Relaxed structures: bilayer NbOBr2

The layers stand free in vacuum.

One layer alone (4 Br, 2 Nb and 2 O atoms), relaxed in r2SCAN+rVV10:
8
Lattice="3.8742 0 0 0 7.005 0 0 0 25.92" pbc="T T F"
Br 0.172 3.29 14.23
Br 0.198 6.793 14.557
O 2.093 1.743 16.333
Nb 0.035 1.788 16.332
Nb 0.036 4.791 16.332
O 2.093 4.837 16.33
Br 0.198 6.791 18.107
Br 0.172 3.289 18.433
